Relaxed structures: R-3m PtCoO2(0001) on P63/mmc Zr(0001)

4 cells of PtCoO2(0001) on 3 of Zr(0001), with [11-20] along [1-100]; the film is strained by −0.4% and −0.4% in the plane and +0.4% along its normal. The learned potential PET-MAD placed the film on the substrate, for up to three pairs of terminations. DFT then relaxed up to 6 Å on each side of the interface, with the rest of the substrate held and the rest of the film rigid, and the same atoms of each slab alone.

The strained slab of R-3m PtCoO2(0001) alone (8 Co, 16 O and 8 Pt atoms), relaxed in r2SCAN+rVV10:
32
Lattice="0 5.6055 0 -4.8545 -2.8027 0 0 0 23.04" pbc="T T F"
Pt -3.2 -0.662 6.605
Pt -0.772 0.739 6.605
Pt -3.2 2.141 6.605
Pt -0.772 3.542 6.605
O -3.2 -0.663 8.658
O -0.773 0.738 8.658
O -3.2 2.14 8.658
O -0.773 3.541 8.658
Co -4.818 -0.663 9.625
Co -2.391 0.738 9.626
Co -4.818 2.139 9.625
Co -2.391 3.541 9.626
O -4.009 -2.065 10.604
O -1.581 -0.663 10.604
O -4.009 0.738 10.604
O -1.581 2.14 10.604
Pt -4.008 -2.06 12.609
Pt -1.581 -0.658 12.609
Pt -4.008 0.743 12.609
Pt -1.581 2.144 12.609
O -4.006 -2.054 14.579
O -1.579 -0.653 14.579
O -4.006 0.748 14.579
O -1.579 2.15 14.579
Co -3.198 -0.655 15.583
Co -0.771 0.746 15.583
Co -3.198 2.147 15.583
Co -0.771 3.549 15.583
O -4.817 -0.656 16.458
O -2.39 0.746 16.458
O -4.817 2.147 16.458
O -2.39 3.548 16.458

The interface (8 Co, 16 O, 8 Pt and 15 Zr atoms), relaxed in r2SCAN+rVV10:
47
Lattice="0 5.6055 0 -4.8545 -2.8027 0 0 0 35.84" pbc="T T F"
Zr -3.248 -1.869 6.941
Zr -1.63 0.934 6.941
Zr -0.012 3.737 6.941
Zr -4.854 -0.936 9.368
Zr -3.236 1.866 9.368
Zr -1.617 4.669 9.368
Zr -3.236 -1.868 11.976
Zr -1.618 0.934 11.976
Zr 0 3.737 11.976
Zr -4.758 -0.865 14.557
Zr -3.356 1.933 14.559
Zr -1.624 4.551 14.559
Zr -1.624 0.936 16.867
Zr -3.242 -1.869 17.162
Zr -0.005 3.738 17.187
O -4.04 -0.452 18.811
O -4.064 2.341 18.811
O -1.615 3.725 18.811
O -1.62 0.937 18.9
Co -0.818 -0.459 19.924
Co -3.232 0.938 19.923
Co -0.814 2.332 19.924
Co -3.24 -1.866 19.953
O -4.854 -1.862 20.891
O -2.429 -0.47 20.892
O -2.436 2.34 20.891
O -0.003 3.74 20.872
Pt -4.854 -1.858 22.895
Pt -2.425 -0.461 22.895
Pt -2.43 2.343 22.895
Pt 0 3.745 22.887
O -2.43 -0.464 24.884
O -0.003 0.938 24.884
O -2.43 2.339 24.884
O -0.003 3.74 24.884
Co -4.049 -0.464 25.852
Co -1.622 0.937 25.852
Co -4.049 2.339 25.852
Co -1.622 3.74 25.852
O -3.24 -1.865 26.792
O -0.813 -0.464 26.792
O -3.24 0.937 26.792
O -0.813 2.339 26.792
Pt -3.238 -1.844 28.908
Pt -0.811 -0.443 28.908
Pt -3.238 0.958 28.908
Pt -0.811 2.36 28.908

The strained slab of R-3m PtCoO2(0001) alone (8 Co, 16 O and 8 Pt atoms), relaxed in r2SCAN+rVV10:
32
Lattice="0 5.6055 0 -4.8545 -2.8027 0 0 0 23.04" pbc="T T F"
O -4.054 -0.461 6.553
O -1.627 0.941 6.553
O -4.054 2.342 6.553
O -1.627 3.744 6.553
Co -3.245 -1.862 7.441
Co -0.818 -0.461 7.441
Co -3.245 0.94 7.441
Co -0.818 2.342 7.441
O -2.436 -0.461 8.45
O -0.009 0.941 8.45
O -2.436 2.342 8.45
O -0.009 3.743 8.45
Pt -2.437 -0.46 10.431
Pt -0.009 0.941 10.431
Pt -2.437 2.343 10.431
Pt -0.009 3.744 10.431
O -2.438 -0.46 12.435
O -0.01 0.941 12.435
O -2.438 2.343 12.435
O -0.01 3.744 12.435
Co -4.056 -0.46 13.403
Co -1.629 0.941 13.403
Co -4.056 2.343 13.403
Co -1.629 3.744 13.403
O -3.247 -1.862 14.343
O -0.82 -0.46 14.343
O -3.247 0.941 14.343
O -0.82 2.342 14.343
Pt -3.245 -1.841 16.459
Pt -0.818 -0.439 16.459
Pt -3.245 0.962 16.459
Pt -0.818 2.364 16.459
